Relaxed structures: Sb2Te2Se on PtTeS

In the stack, the two sheets are strained by up to about 3% to share a cell.

The stack (Pt4S4Sb6Se3Te10), relaxed in r2SCAN+rVV10:
27
Lattice="7.3828 0 0 -3.6914 6.3937 0 0 0 26.9954" pbc="T T F"
Te 1.837 1.071 6.957
Te 5.534 1.059 6.961
Te 0.002 4.265 6.964
Te 3.704 4.262 6.955
Pt 1.853 3.202 8.448
Pt 3.683 0.003 8.452
Pt -1.842 3.192 8.452
Pt 3.69 6.391 8.451
S 0.023 2.131 9.677
S 3.695 2.133 9.701
S -1.852 5.314 9.693
S 1.829 5.343 9.687
Te 2.785 0.193 12.98
Te -0.959 2.305 12.998
Te 2.791 4.405 12.982
Sb 0.314 0.165 14.704
Sb 4 2.302 14.694
Sb 0.308 4.437 14.702
Se 5.236 0.156 16.478
Se 1.522 2.299 16.478
Se -2.142 4.447 16.474
Sb 2.772 0.17 18.236
Sb -0.917 2.3 18.234
Sb 2.769 4.433 18.238
Te 0.307 0.172 19.939
Te 4.001 2.301 19.946
Te 0.311 4.429 19.941
